Relaxed structures: ScZn2Te3H

Films of ScZn2Te3H with (11-20) faces were cut to different thicknesses. Each has the bulk's composition, and bare surfaces. Indices refer to the conventional cell of the ordered crystal (P-6m2). The in-plane lattice was held at the bulk's, and all atoms relaxed.

The (11-20) surface of ScZn2Te3H (P-6m2), 3.9 Å film, relaxed in PBEsol:
14
Lattice="10.6875 0 0 0 6.7167 0 0 0 14.939" pbc="T T F"
Te 0 4.546 6.036
Te 3.273 1.191 6.08
Te 7.415 1.191 6.08
H 5.344 4.605 6.372
Sc 5.344 2.886 7.42
Zn 1.646 2.866 7.465
Zn 9.042 2.866 7.465
Zn 1.646 6.224 7.474
Sc 5.344 6.245 7.519
Zn 9.042 6.224 7.474
H 5.344 1.246 8.567
Te 0 1.188 8.903
Te 3.273 4.549 8.859
Te 7.415 4.549 8.859

The (11-20) surface of ScZn2Te3H (P-6m2), 5.8 Å film, relaxed in PBEsol:
21
Lattice="10.6875 0 0 0 6.7167 0 0 0 16.878" pbc="T T F"
Te 0 4.454 5.206
Te 3.574 1.416 6.238
Te 7.113 1.416 6.238
Zn 1.495 2.973 6.533
Zn 9.192 2.973 6.533
H 5.344 3.896 6.79
Sc 5.344 5.811 6.877
H 5.344 0.219 8.439
Zn 2.536 0.486 8.439
Zn 8.152 0.486 8.439
Te 0 1.465 8.439
Sc 5.344 2.633 8.439
Te 3.086 4.642 8.439
Te 7.601 4.642 8.439
Sc 5.344 5.811 10.001
H 5.344 3.896 10.088
Zn 1.495 2.973 10.345
Zn 9.192 2.973 10.345
Te 3.574 1.416 10.64
Te 7.113 1.416 10.64
Te 0 4.454 11.672

The (11-20) surface of ScZn2Te3H (P-6m2), 7.8 Å film, relaxed in PBEsol:
28
Lattice="10.6875 0 0 0 6.7167 0 0 0 18.8169" pbc="T T F"
Te 0 4.738 5.778
Te 3.486 1.388 6.028
Te 7.202 1.388 6.028
H 5.344 3.939 6.774
Sc 5.344 5.938 7.038
Zn 1.661 6.502 7.084
Zn 9.027 6.502 7.084
Zn 1.661 3.02 7.169
Zn 9.026 3.02 7.169
Sc 5.344 2.555 8.258
Te 0 1.415 8.547
H 5.344 0.34 8.646
Te 3.199 4.816 8.589
Te 7.489 4.816 8.589
Te 3.199 1.457 10.228
Te 7.489 1.457 10.228
H 5.344 3.698 10.171
Te 0 4.773 10.27
Sc 5.344 5.913 10.559
Zn 1.661 6.379 11.647
Zn 9.026 6.379 11.647
Zn 1.661 3.144 11.733
Zn 9.027 3.144 11.733
Sc 5.344 2.58 11.779
H 5.344 0.581 12.043
Te 3.486 4.746 12.789
Te 7.202 4.746 12.789
Te 0 1.38 13.039

The (11-20) surface of ScZn2Te3H (P-6m2), 9.7 Å film, relaxed in PBEsol:
35
Lattice="10.6875 0 0 0 6.7167 0 0 0 20.7559" pbc="T T F"
Te 0 4.769 5.612
Te 3.472 1.429 5.943
Te 7.216 1.429 5.943
H 5.344 3.95 6.706
Sc 5.344 5.944 6.916
Zn 1.753 6.413 6.873
Zn 8.935 6.413 6.873
Zn 1.684 3.092 7.049
Zn 9.003 3.092 7.049
Te 0 1.374 8.296
Sc 5.344 2.622 8.296
H 5.344 0.314 8.518
Te 3.195 4.847 8.483
Te 7.492 4.847 8.483
Te 3.575 1.528 10.378
Te 7.112 1.528 10.378
Zn 1.381 2.748 10.378
Zn 9.306 2.748 10.378
H 5.344 3.892 10.378
Te 0 4.852 10.378
Sc 5.344 5.89 10.378
H 5.344 0.314 12.238
Te 3.195 4.847 12.273
Te 7.492 4.847 12.273
Te 0 1.374 12.46
Sc 5.344 2.622 12.46
Zn 1.684 3.092 13.707
Zn 9.003 3.092 13.707
Sc 5.344 5.944 13.84
Zn 1.753 6.413 13.883
Zn 8.935 6.413 13.883
H 5.344 3.95 14.05
Te 3.472 1.429 14.813
Te 7.216 1.429 14.813
Te 0 4.769 15.144
